Relaxed point defects in La2Mo3O12 (C2/c)

Each is one defect in a periodic cell, named by the atoms that it adds and removes. Nearby atoms may have rearranged, and its site needn't be the most stable one. Unless it was free, the lattice is the bulk crystal's, which may come from another functional.

One La vacancy (La11Mo18O72, charge -3), loosely relaxed in r2SCAN:
101
Lattice="0 11.9098 0 3.7726 0 -11.4288 -11.3906 5.9549 0.0007" pbc="T T T"
O 2.958 3.223 -11.073
O -1.292 6.465 -10.992
O -0.676 9.193 -10.977
O -4.422 15.169 -11.038
O -5.159 12.432 -10.909
O 2.196 12.357 -10.936
Mo 0.915 1.6 -10.586
Mo -2.826 7.412 -10.596
Mo -6.655 13.408 -10.555
O -4.109 6.326 -10.373
La 0.937 7.418 -10.409
La -2.865 13.396 -10.406
O -0.574 12.597 -10.29
O 3.26 6.553 -10.222
O -1.378 3.55 -10.068
O 2.369 9.459 -10.078
O -4.975 9.643 -9.974
O -6.382 14.284 -9.051
O 1.152 2.424 -9.022
O -2.581 8.207 -9.02
O -7.287 5.425 -8.916
O 0.428 5.499 -8.927
O -3.356 11.622 -8.793
Mo -0.915 4.445 -8.57
Mo 2.785 10.391 -8.559
Mo -4.703 10.525 -8.496
O -2.258 5.469 -8.165
O -6.123 11.509 -8.174
O 0.677 8.32 -8.089
O 1.423 11.42 -8.144
O -3.109 14.324 -8.106
O -6.915 8.502 -7.911
O -0.515 3.533 -7.061
O -4.265 9.555 -7.018
O -8.157 15.397 -7.049
O -5.142 6.626 -6.888
La 0.994 1.48 -6.798
La -2.881 7.443 -6.781
O -9.008 12.52 -6.786
O -1.375 12.565 -6.83
La -6.661 13.405 -6.757
Mo -6.645 7.526 -6.553
Mo -2.871 13.452 -6.595
Mo 0.921 7.511 -6.543
O -8.16 6.513 -6.224
O -0.539 6.498 -6.187
O -4.359 12.477 -6.191
O -5.102 15.246 -6.203
O -1.267 9.228 -6.13
O -8.906 9.276 -6.065
O -2.547 2.684 -5.299
O -3.226 5.438 -5.24
O -6.266 8.604 -5.19
O 1.273 8.632 -5.231
O -7.034 11.418 -5.232
O 0.523 11.373 -5.196
Mo -4.728 4.461 -4.906
Mo -8.512 10.429 -4.807
Mo -0.943 10.369 -4.826
La -0.94 4.47 -4.687
La -4.777 10.432 -4.651
La -8.536 16.417 -4.714
O -6.204 5.376 -4.627
O -2.432 11.278 -4.595
O 1.376 5.337 -4.48
O 0.44 2.357 -4.431
O -7.061 14.313 -4.391
O -3.239 8.413 -4.328
O -4.495 3.614 -3.386
O -9.117 6.394 -3.275
O -1.445 6.448 -3.251
O -8.154 9.617 -3.303
O -0.692 9.562 -3.283
O -5.348 12.358 -3.201
Mo 0.876 1.446 -2.924
Mo -2.812 7.456 -2.861
Mo -6.703 13.404 -2.862
O -1.307 3.65 -2.465
O -4.167 6.404 -2.544
O -8.036 12.361 -2.458
O -0.493 12.351 -2.474
O -8.71 15.374 -2.477
O -5.099 9.498 -2.393
O -10.106 8.508 -1.632
O -2.429 8.379 -1.363
O -6.232 14.33 -1.39
O -7.013 5.283 -1.293
O -3.362 11.21 -1.173
La -4.72 4.493 -1.062
O -10.874 11.239 -1.041
Mo -8.494 16.273 -0.96
Mo -1.008 4.394 -0.876
La -8.601 10.342 -0.948
Mo -4.825 10.316 -0.855
La -0.91 10.506 -0.935
O -9.974 17.201 -0.727
O -3.281 2.649 -0.53
O -2.458 5.457 -0.5
O -7.029 8.564 -0.453
O -6.279 11.342 -0.458
O -10.824 14.497 -0.44

One La vacancy (La11Mo18O72, charge -2, atomic moments summing to 0.8 μB), loosely relaxed in r2SCAN:
101
Lattice="0 11.9098 0 3.7726 0 -11.4288 -11.3906 5.9549 0.0007" pbc="T T T"
O 2.718 3.061 -11.12
O -1.286 6.465 -11.006
O -0.666 9.221 -10.99
O -4.373 15.225 -11.04
O -5.179 12.425 -10.922
O 2.244 12.241 -10.807
Mo -2.845 7.38 -10.62
Mo 1.053 1.565 -10.521
Mo -6.673 13.389 -10.532
O -4.118 6.275 -10.394
La 0.926 7.459 -10.391
O -0.519 12.697 -10.402
La -2.892 13.419 -10.414
O 3.229 6.546 -10.213
O -1.326 3.546 -10.108
O 2.397 9.45 -10.062
O -5.011 9.642 -9.99
O -2.606 8.192 -9.058
O 0.439 5.499 -8.96
O -6.373 14.272 -9.04
O 1.253 2.311 -8.949
O -7.282 5.425 -8.841
O -3.356 11.615 -8.838
Mo -0.914 4.459 -8.603
Mo 2.784 10.385 -8.531
Mo -4.71 10.532 -8.518
O -2.261 5.472 -8.19
O -6.122 11.52 -8.184
O 0.676 8.348 -8.095
O 1.412 11.403 -8.109
O -3.092 14.327 -8.129
O -6.955 8.478 -7.903
O -0.494 3.528 -7.115
O -4.271 9.559 -7.045
O -8.168 15.382 -7.026
O -5.152 6.618 -6.894
La -2.902 7.449 -6.805
O -9.023 12.546 -6.778
O -1.381 12.549 -6.845
La 0.986 1.44 -6.703
La -6.664 13.405 -6.743
Mo -2.866 13.455 -6.613
Mo -6.659 7.507 -6.548
Mo 0.914 7.545 -6.543
O -8.174 6.5 -6.179
O -0.541 6.511 -6.219
O -4.351 12.48 -6.206
O -5.099 15.243 -6.193
O -1.268 9.219 -6.149
O -8.936 9.277 -6.037
O -2.525 2.691 -5.324
O -3.222 5.445 -5.258
O -6.265 8.594 -5.199
O 1.251 8.655 -5.217
O -7.047 11.415 -5.229
O 0.513 11.369 -5.16
Mo -4.721 4.468 -4.908
La -0.932 4.506 -4.781
Mo -0.95 10.344 -4.828
Mo -8.525 10.434 -4.793
La -4.781 10.426 -4.677
La -8.533 16.42 -4.684
O -6.197 5.378 -4.617
O -2.429 11.26 -4.6
O 1.369 5.356 -4.466
O 0.401 2.366 -4.39
O -7.063 14.319 -4.365
O -3.239 8.414 -4.343
O -4.478 3.624 -3.384
O -1.432 6.452 -3.267
O -0.713 9.529 -3.285
O -8.169 9.62 -3.286
O -9.143 6.415 -3.237
O -5.333 12.361 -3.215
Mo 0.844 1.456 -2.885
Mo -2.797 7.465 -2.877
Mo -6.676 13.41 -2.849
O -4.149 6.409 -2.555
O -1.367 3.712 -2.527
O -5.071 9.528 -2.397
O -8.01 12.377 -2.423
O -0.522 12.361 -2.431
O -8.706 15.405 -2.434
O -10.183 8.548 -1.595
O -2.422 8.368 -1.361
O -6.168 14.339 -1.378
O -7.009 5.344 -1.332
O -3.311 11.239 -1.163
La -4.779 4.54 -1.096
La -0.883 10.443 -0.951
O -10.935 11.167 -0.971
Mo -1.071 4.366 -0.934
La -8.563 10.328 -0.948
Mo -4.787 10.351 -0.867
Mo -8.489 16.334 -0.941
O -9.993 17.222 -0.701
O -3.098 2.691 -0.554
O -2.448 5.455 -0.554
O -7.059 8.533 -0.468
O -6.251 11.356 -0.452
O -10.812 14.474 -0.427

One Mo vacancy (La12Mo17O72, charge -6), loosely relaxed in r2SCAN:
101
Lattice="0 11.9098 0 3.7726 0 -11.4288 -11.3906 5.9549 0.0007" pbc="T T T"
O -0.651 9.309 -11.055
O -5.309 12.484 -11.032
O -4.476 15.14 -11.015
O 2.973 3.234 -10.905
O -1.413 6.478 -10.942
O 2.373 12.401 -10.889
Mo 0.823 13.312 -10.708
Mo -2.921 7.432 -10.609
Mo -6.734 13.489 -10.566
O -0.658 12.331 -10.546
La -2.985 13.238 -10.521
O -1.538 3.427 -10.264
O -4.352 6.464 -10.281
O 3.177 6.639 -10.269
La -6.666 7.575 -10.287
O -5.248 9.651 -10.217
La 0.829 7.413 -10.14
O 2.398 9.447 -9.862
O 0.856 2.234 -9.177
O 0.323 5.189 -9.126
O -2.718 8.335 -9.103
O -3.577 11.388 -9.004
O -6.346 14.243 -9.027
O -7.192 5.585 -8.891
Mo -1.052 4.235 -8.679
Mo -4.857 10.254 -8.486
Mo -8.527 16.443 -8.483
O -2.287 5.385 -8.245
O -5.971 8.468 -8.206
O -2.851 14.251 -8.219
O 1.461 11.474 -8.146
O 0.286 7.747 -8.007
O -6.112 11.354 -7.986
O -8.265 8.531 -7.324
O -8.782 12.837 -7.312
O -0.503 3.436 -7.155
O -8.08 15.574 -6.987
O -4.096 9.677 -6.906
La 1.179 1.53 -6.704
La -2.825 7.45 -6.722
O -1.278 12.45 -6.696
La -6.636 13.449 -6.612
Mo -2.687 13.512 -6.598
O -5.239 6.763 -6.549
Mo -6.76 7.766 -6.51
Mo 1.051 7.062 -6.395
O -1.339 9.442 -6.156
O -4.184 12.618 -6.229
O -5.076 15.359 -6.153
O -7.958 6.42 -6.002
O -0.819 6.563 -6
O 1.345 5.484 -5.507
O -2.431 2.818 -5.371
O 1.418 8.389 -5.305
O 0.72 11.332 -5.301
O -6.428 8.883 -5.199
O -3.252 5.52 -5.12
Mo -0.9 10.571 -4.92
Mo -4.662 4.468 -4.77
O -6.514 12.054 -4.79
La -0.575 4.543 -4.667
O 0.318 2.212 -4.625
La -4.726 10.612 -4.632
La -8.475 16.442 -4.61
O -2.377 11.445 -4.448
O -3.191 8.366 -4.265
O -6.133 5.281 -4.241
O -7.016 14.486 -4.243
O -0.569 9.67 -3.436
O -4.246 3.548 -3.316
O -8.985 6.769 -3.34
O -1.443 6.342 -3.106
O -9.831 9.642 -3.067
Mo -6.627 13.123 -3.046
Mo -10.334 7.792 -2.912
Mo -2.807 7.396 -2.805
O -5.113 12.156 -2.734
O -8.065 12.306 -2.506
O -0.229 0.633 -2.443
O -1.215 3.519 -2.358
O -4.205 6.413 -2.401
O -5.017 9.512 -2.341
O -9.095 15.69 -2.341
O -6.312 14.226 -1.56
O -2.357 8.39 -1.385
La -0.898 10.588 -1.209
O -3.167 11.26 -1.166
La -4.865 4.39 -1.127
O -7.16 5.33 -1.144
O -9.962 8.193 -1.072
La -8.75 10.322 -1.115
O -11.054 11.274 -0.989
Mo -4.767 10.475 -0.901
Mo -1.108 4.349 -0.814
Mo -8.655 16.368 -0.785
O -3.245 2.561 -0.571
O -2.582 5.34 -0.468
O -7.079 8.482 -0.521
O -6.388 11.228 -0.484
O -10.877 14.671 -0.397
O -10.094 5.415 -0.3

One Mo vacancy (La12Mo17O72, charge -5, atomic moments summing to 0.8 μB), loosely relaxed in r2SCAN:
101
Lattice="0 11.9098 0 3.7726 0 -11.4288 -11.3906 5.9549 0.0007" pbc="T T T"
O -0.627 9.267 -11.028
O -5.271 12.447 -11.038
O -4.45 15.141 -11.025
O 3.056 3.216 -10.883
O -1.392 6.494 -10.924
O 2.419 12.37 -10.896
Mo 0.875 1.388 -10.668
Mo -2.889 7.467 -10.635
La -2.939 13.274 -10.556
Mo -6.716 13.436 -10.569
O -0.615 12.355 -10.451
La -6.619 7.464 -10.358
O -1.511 3.417 -10.263
O -4.31 6.469 -10.335
O 3.206 6.574 -10.27
O -5.201 9.569 -10.146
La 0.867 7.36 -9.991
O 2.373 9.391 -9.811
O 0.988 2.232 -9.141
O 0.321 5.14 -9.084
O -2.739 8.389 -9.136
O -7.157 5.506 -8.967
O -3.534 11.461 -8.988
O -6.342 14.197 -9.03
Mo -1.078 4.21 -8.654
Mo -4.792 10.325 -8.516
Mo -8.501 16.42 -8.477
O -2.284 5.395 -8.241
O -2.839 14.324 -8.223
O -6.24 8.447 -8.129
O 1.503 11.475 -8.144
O -6.111 11.359 -8.035
O -0.02 7.671 -7.935
O 2.433 7.012 -7.517
O -0.522 3.422 -7.125
O -4.135 9.651 -6.966
O -8.035 15.585 -6.966
O -5.29 7.008 -6.883
O -8.401 8.876 -6.894
La -2.673 7.494 -6.784
La 1.071 1.513 -6.705
O -1.317 12.523 -6.658
La -6.7 13.404 -6.631
Mo -2.715 13.597 -6.585
Mo 0.994 7.067 -6.394
Mo -6.945 7.913 -6.403
O -4.165 12.621 -6.241
O -5.07 15.245 -6.22
O -8.022 6.469 -6.1
O -1.366 9.508 -6.147
O -0.82 6.514 -5.843
O 1.453 5.556 -5.517
O 1.414 8.429 -5.357
O -2.462 2.89 -5.335
O -3.445 5.59 -5.308
O 0.709 11.352 -5.292
O -6.376 8.789 -5.003
Mo -4.704 4.426 -4.87
Mo -0.899 10.591 -4.877
O -6.506 12.023 -4.822
O 0.303 2.182 -4.607
La -0.453 4.515 -4.573
La -4.691 10.619 -4.61
La -8.507 16.406 -4.622
O -6.19 5.291 -4.502
O -2.355 11.464 -4.367
O -3.171 8.361 -4.284
O -7.009 14.467 -4.267
O -8.981 6.751 -3.362
O -0.526 9.658 -3.428
O -4.291 3.642 -3.326
O -1.55 6.254 -3.11
O -9.87 9.65 -3.078
Mo -6.61 13.11 -3.062
Mo -10.331 7.76 -2.905
Mo -2.848 7.392 -2.809
O -5.084 12.168 -2.771
O -8.034 12.261 -2.527
O -0.209 0.614 -2.426
O -4.272 6.454 -2.392
O -9.063 15.622 -2.363
O -1.193 3.473 -2.313
O -4.965 9.505 -2.339
O -6.306 14.202 -1.575
O -2.337 8.391 -1.414
O -7.128 5.298 -1.205
La -0.904 10.532 -1.187
La -4.809 4.403 -1.115
O -9.901 8.182 -1.087
La -8.736 10.325 -1.134
O -3.169 11.264 -1.113
O -11.037 11.264 -1.005
Mo -4.74 10.432 -0.87
Mo -1.082 4.327 -0.783
Mo -8.618 16.338 -0.826
O -7.048 8.504 -0.562
O -3.204 2.545 -0.527
O -6.34 11.232 -0.47
O -2.564 5.309 -0.436
O -10.065 5.388 -0.359
O -10.877 14.634 -0.377

One interstitial O atom (La12Mo18O73, charge -2), loosely relaxed in r2SCAN:
103
Lattice="0 11.9098 0 3.7726 0 -11.4288 -11.3906 5.9549 0.0007" pbc="T T T"
O -1.4 6.563 -11.292
O -4.313 15.282 -11.062
O 3.135 3.159 -10.987
O -0.499 9.516 -11.036
O -5.175 12.533 -10.994
O 2.418 12.411 -10.91
Mo 0.987 1.549 -10.609
O -4.09 6.197 -10.602
Mo -6.7 13.431 -10.555
Mo -2.803 7.442 -10.474
O -0.502 12.518 -10.453
La -2.889 13.365 -10.43
La -6.335 7.456 -10.304
La 0.723 7.515 -10.325
O -5.582 9.773 -10.267
O 3.194 6.633 -10.21
O -1.381 3.467 -10.089
O 2.437 9.511 -10.01
O -3.429 11.188 -9.156
O -1.681 7.838 -9.079
O 1.152 2.325 -9.028
O 0.283 5.501 -8.995
O -4.198 8.155 -9.014
O -6.321 14.22 -9.02
O -7.191 5.532 -8.921
Mo -0.983 4.376 -8.578
Mo -4.743 10.166 -8.641
Mo -8.529 16.389 -8.528
O -2.381 5.316 -8.184
O -5.975 11.298 -8.054
O 1.489 11.443 -8.139
O -3.127 14.189 -8.127
O -6.871 8.355 -8.023
O 0.838 8.373 -8.023
O -0.498 3.493 -7.07
O -8.06 15.452 -7.053
La -2.881 7.514 -6.971
O -4.191 9.576 -6.928
O -5.221 6.538 -6.793
O -8.934 12.499 -6.795
O -1.371 12.509 -6.846
La -6.607 13.322 -6.777
La 0.966 1.465 -6.723
Mo -2.837 13.438 -6.554
Mo -6.665 7.482 -6.507
Mo 0.989 7.484 -6.519
O -0.496 6.484 -6.255
O -8.155 6.481 -6.175
O -5.061 15.207 -6.18
O -8.847 9.219 -6.114
O -1.221 9.211 -6.137
O -4.314 12.491 -6.136
O -2.466 2.7 -5.298
O -3.221 5.458 -5.283
O -6.292 8.594 -5.195
O 1.34 8.59 -5.19
O -7.03 11.37 -5.185
O 0.578 11.354 -5.206
Mo -4.694 4.461 -4.909
Mo -8.508 10.374 -4.826
Mo -0.899 10.352 -4.842
La -0.943 4.531 -4.684
La -4.698 10.409 -4.715
O -6.194 5.329 -4.583
O 1.395 5.325 -4.56
O -2.365 11.287 -4.605
La -8.507 16.384 -4.62
O 0.531 2.441 -4.33
O -3.21 8.436 -4.302
O -7.031 14.325 -4.331
O -4.395 3.626 -3.389
O -1.379 6.473 -3.268
O -8.25 9.557 -3.295
O -0.664 9.551 -3.29
O -9.086 6.437 -3.239
O -5.283 12.319 -3.232
Mo -2.759 7.466 -2.861
Mo -6.639 13.356 -2.863
Mo -10.444 7.459 -2.842
O -4.086 6.378 -2.56
O -8.045 12.383 -2.52
O -0.414 12.383 -2.487
O -1.217 3.643 -2.399
O -5.046 9.596 -2.346
O -8.948 15.567 -2.339
O -6.993 5.245 -1.488
O -10.001 8.398 -1.376
O -3.209 11.402 -1.356
O -6.194 14.307 -1.406
O -2.401 8.366 -1.339
La -4.712 4.488 -1.102
La -8.566 10.483 -0.978
La -0.914 10.476 -0.996
O -10.928 11.279 -1.003
Mo -4.704 10.57 -0.932
Mo -8.488 16.45 -0.879
Mo -0.996 4.362 -0.794
O -6.248 11.511 -0.591
O -3.119 2.695 -0.483
O -10.017 5.514 -0.511
O -2.441 5.396 -0.424
O -10.811 14.614 -0.373
O -7.028 8.735 -0.145

One interstitial O atom (La12Mo18O73, charge -1, atomic moments summing to 0.9 μB), loosely relaxed in r2SCAN:
103
Lattice="0 11.9098 0 3.7726 0 -11.4288 -11.3906 5.9549 0.0007" pbc="T T T"
O -1.334 6.562 -11.209
O 3.137 3.189 -10.992
O -0.518 9.418 -11.005
O -5.141 12.516 -11.009
O -4.307 15.307 -11.048
O 2.437 12.415 -10.919
Mo 0.983 1.534 -10.602
Mo -6.655 13.42 -10.565
O -4.113 6.239 -10.507
Mo -2.791 7.423 -10.542
La -6.518 7.455 -10.355
La 0.866 7.472 -10.371
O -0.501 12.515 -10.388
La -2.874 13.383 -10.426
O -5.587 9.817 -10.273
O 3.238 6.596 -10.235
O -1.38 3.503 -10.07
O 2.451 9.491 -10.03
O -4.479 8.404 -9.266
O -3.443 11.306 -9.066
O 1.186 2.33 -9.043
O 0.273 5.548 -8.963
O -2.044 7.898 -8.99
O -6.301 14.213 -9.03
O -7.181 5.513 -8.928
Mo -0.975 4.397 -8.552
Mo -4.748 10.271 -8.573
Mo -8.523 16.376 -8.545
O 1.503 11.436 -8.159
O -2.373 5.305 -8.092
O 0.776 8.35 -8.066
O -6.063 11.324 -8.074
O -3.102 14.208 -8.121
O -6.98 8.32 -8.044
O -0.46 3.492 -7.068
O -8.068 15.436 -7.069
O -4.183 9.549 -6.974
O -5.19 6.589 -6.861
La -2.84 7.428 -6.786
O -8.959 12.521 -6.807
O -1.364 12.514 -6.835
La -6.613 13.346 -6.759
La 0.978 1.457 -6.738
Mo -2.835 13.436 -6.558
Mo -6.669 7.481 -6.536
Mo 0.965 7.499 -6.541
O -8.14 6.466 -6.161
O -0.51 6.482 -6.218
O -4.312 12.466 -6.163
O -5.053 15.191 -6.177
O -8.855 9.226 -6.127
O -1.213 9.194 -6.137
O -2.476 2.697 -5.294
O -3.219 5.436 -5.237
O -6.283 8.619 -5.25
O 1.334 8.615 -5.228
O -7.019 11.38 -5.209
O 0.58 11.359 -5.206
Mo -4.689 4.42 -4.884
Mo -0.89 10.347 -4.848
Mo -8.492 10.374 -4.844
La -0.916 4.496 -4.682
La -4.704 10.421 -4.686
O -6.167 5.328 -4.601
O -2.368 11.261 -4.602
La -8.505 16.387 -4.629
O 1.414 5.317 -4.549
O 0.542 2.425 -4.338
O -3.216 8.4 -4.322
O -7.022 14.343 -4.335
O -4.425 3.587 -3.358
O -1.393 6.45 -3.258
O -8.213 9.543 -3.323
O -0.65 9.54 -3.3
O -9.072 6.422 -3.228
O -5.257 12.345 -3.242
Mo -10.436 7.443 -2.851
Mo -2.765 7.45 -2.858
Mo -6.61 13.379 -2.866
O -4.094 6.373 -2.536
O -7.998 12.384 -2.525
O -0.408 12.37 -2.495
O -1.217 3.631 -2.398
O -5.019 9.577 -2.348
O -8.896 15.567 -2.337
O -6.984 5.312 -1.418
O -10.008 8.399 -1.391
O -6.184 14.314 -1.391
O -2.383 8.363 -1.348
O -3.21 11.359 -1.273
La -4.71 4.481 -1.076
La -8.518 10.472 -1.047
La -0.894 10.465 -1.013
O -10.894 11.271 -1.044
Mo -4.701 10.499 -0.888
Mo -8.482 16.46 -0.873
Mo -0.971 4.379 -0.817
O -6.22 11.468 -0.554
O -3.139 2.68 -0.471
O -10.013 5.511 -0.509
O -2.423 5.409 -0.445
O -10.786 14.595 -0.38
O -7.012 8.7 -0.245

One interstitial O atom (La12Mo18O73, charge -3, atomic moments summing to 0.9 μB), loosely relaxed in r2SCAN:
103
Lattice="0 11.9098 0 3.7726 0 -11.4288 -11.3906 5.9549 0.0007" pbc="T T T"
O -1.341 6.486 -11.248
O -0.526 9.528 -11.051
O -4.295 15.307 -11.072
O 3.13 3.178 -10.972
O -5.156 12.514 -10.983
O 2.398 12.412 -10.898
O -4.222 6.223 -10.829
Mo 0.974 1.553 -10.595
Mo -2.836 7.526 -10.505
Mo -6.725 13.358 -10.541
O -0.514 12.519 -10.434
La -2.892 13.363 -10.443
La -6.334 7.409 -10.325
La 0.619 7.482 -10.309
O -5.576 9.762 -10.27
O -1.369 3.434 -10.079
O 3.193 6.552 -10.141
O 2.436 9.517 -9.991
O -3.412 11.166 -9.172
O -1.628 7.788 -9.077
O -4.19 8.114 -9.055
O 1.144 2.329 -9.009
O -6.332 14.197 -9.031
O -7.199 5.525 -8.885
O 0.309 5.457 -8.945
Mo -4.74 10.159 -8.661
Mo -0.979 4.349 -8.571
Mo -8.538 16.378 -8.503
O -2.383 5.286 -8.188
O -5.95 11.303 -8.056
O 1.48 11.436 -8.112
O -3.13 14.184 -8.132
O -6.859 8.343 -8.026
O 0.854 8.388 -7.994
O -0.515 3.471 -7.052
La -2.835 7.504 -7.034
O -4.179 9.548 -6.959
O -8.055 15.437 -7.033
O -5.195 6.531 -6.804
O -8.921 12.515 -6.763
O -1.367 12.513 -6.845
La -6.599 13.337 -6.776
La 0.977 1.462 -6.714
Mo -2.833 13.442 -6.558
Mo -6.645 7.466 -6.517
Mo 1.002 7.506 -6.491
O -8.145 6.488 -6.161
O -0.479 6.494 -6.24
O -5.054 15.196 -6.18
O -8.861 9.247 -6.119
O -1.193 9.212 -6.144
O -4.303 12.483 -6.145
O -2.475 2.697 -5.292
O -3.205 5.449 -5.291
O -6.286 8.593 -5.212
O 1.35 8.61 -5.156
O -7.021 11.376 -5.19
O 0.582 11.359 -5.181
Mo -4.682 4.459 -4.911
Mo -0.891 10.343 -4.836
Mo -8.509 10.393 -4.828
La -0.946 4.538 -4.68
La -4.689 10.394 -4.745
O -6.18 5.335 -4.599
O -2.36 11.277 -4.615
O 1.396 5.34 -4.54
La -8.499 16.405 -4.52
O 0.506 2.46 -4.348
O -3.192 8.439 -4.325
O -7.026 14.343 -4.294
O -4.389 3.632 -3.394
O -1.368 6.474 -3.263
O -0.675 9.533 -3.286
O -8.248 9.56 -3.309
O -5.26 12.318 -3.258
O -9.097 6.51 -3.234
Mo -2.754 7.472 -2.876
Mo -6.616 13.344 -2.853
Mo 0.909 1.536 -2.845
O -4.083 6.386 -2.593
O -8.037 12.38 -2.532
O -0.431 12.385 -2.503
O -1.184 3.642 -2.395
O -5.026 9.601 -2.387
O -9.038 15.742 -2.279
O -6.958 5.211 -1.563
O -10.037 8.425 -1.377
O -2.428 8.368 -1.351
O -3.202 11.406 -1.355
O -6.182 14.285 -1.396
La -4.731 4.54 -1.067
La -8.565 10.488 -0.989
La -0.895 10.453 -0.983
Mo -4.7 10.57 -0.961
O -10.92 11.307 -0.978
Mo -0.985 4.372 -0.787
Mo -8.464 4.667 -0.786
O -6.237 11.53 -0.631
O -3.118 2.692 -0.473
O -10.139 5.491 -0.465
O -2.424 5.401 -0.433
O -10.878 14.508 -0.367
O -7.012 8.776 -0.249

One interstitial La atom (La13Mo18O72, charge +3), loosely relaxed in r2SCAN:
103
Lattice="0 11.9098 0 3.7726 0 -11.4288 -11.3906 5.9549 0.0007" pbc="T T T"
O 3.146 3.29 -11.033
O -1.346 6.576 -10.952
O -4.466 15.223 -10.982
O 2.418 12.399 -10.899
O -5.119 12.452 -10.916
O -0.554 9.43 -10.839
Mo 0.887 1.403 -10.559
Mo -2.795 7.572 -10.551
Mo -6.631 13.432 -10.574
La 1.02 7.384 -10.453
La -6.683 7.477 -10.4
La -2.902 13.491 -10.444
O 3.29 6.545 -10.29
O -4.276 6.699 -10.271
O -1.408 3.591 -10.052
O -5.186 9.51 -10.058
O -0.597 12.35 -10.121
O 2.443 9.518 -10.01
O 1.179 2.289 -9.084
O -6.39 14.282 -9.057
O -2.47 8.431 -8.985
O -3.273 11.383 -8.987
O -7.251 5.589 -8.878
O 0.39 5.561 -8.95
Mo -0.965 4.527 -8.574
La -0.968 10.414 -8.575
Mo -4.77 10.46 -8.606
Mo -8.555 16.415 -8.541
O -6.076 11.542 -8.269
O -2.315 5.565 -8.2
O 0.541 8.433 -8.163
O 1.336 11.379 -8.158
O -6.935 8.331 -8.09
O -3.117 14.203 -8.063
O -0.527 3.591 -7.096
O -4.378 9.517 -7.139
O -8.137 15.464 -7.09
O -1.341 12.351 -7.03
O -5.226 6.546 -6.857
O -9.047 12.654 -6.875
La 0.962 1.581 -6.703
La -2.954 7.385 -6.696
La -6.643 13.431 -6.748
Mo -6.695 7.479 -6.574
Mo 0.862 7.572 -6.597
Mo -2.823 13.314 -6.59
O -1.379 9.429 -6.31
O -8.208 6.499 -6.232
O -0.588 6.578 -6.198
O -8.862 9.268 -6.167
O -4.354 12.4 -6.247
O -5.083 15.202 -6.114
O -2.368 2.501 -5.327
O -6.294 8.609 -5.292
O 1.169 8.74 -5.333
O -7.068 11.427 -5.291
O -3.243 5.406 -5.24
O 0.491 11.45 -5.172
Mo -4.766 4.469 -4.857
Mo -8.54 10.434 -4.886
Mo -0.985 10.463 -4.868
La -0.961 4.509 -4.668
La -4.804 10.452 -4.677
O -6.247 5.383 -4.582
O 1.36 5.37 -4.631
O -2.422 11.428 -4.625
La -8.546 16.444 -4.641
O -3.27 8.435 -4.378
O 0.538 2.475 -4.331
O -7.106 14.383 -4.346
O -8.223 9.637 -3.352
O -0.786 9.58 -3.373
O -4.463 3.647 -3.336
O -5.331 12.389 -3.268
O -9.078 6.466 -3.228
O -1.517 6.474 -3.227
Mo -2.854 7.522 -2.86
Mo -6.67 13.438 -2.873
Mo -10.437 7.484 -2.846
O -4.193 6.476 -2.492
O -8.031 12.422 -2.492
O -0.386 12.392 -2.451
O -1.24 3.646 -2.384
O -8.878 15.592 -2.369
O -4.92 9.583 -2.345
O -9.994 8.428 -1.373
O -6.249 14.384 -1.39
O -2.437 8.435 -1.341
La -4.745 4.504 -1.054
O -7.069 5.369 -1.09
La -8.55 10.488 -1.079
O -10.851 11.337 -1.134
O -3.286 11.43 -1.095
La -0.905 10.453 -1.041
Mo -0.941 4.468 -0.862
Mo -4.723 10.466 -0.85
Mo -8.56 16.389 -0.835
O -2.464 5.406 -0.483
O -6.2 11.452 -0.549
O -3.337 2.503 -0.392
O -10.031 5.474 -0.43
O -6.875 8.741 -0.386
O -10.806 14.565 -0.424
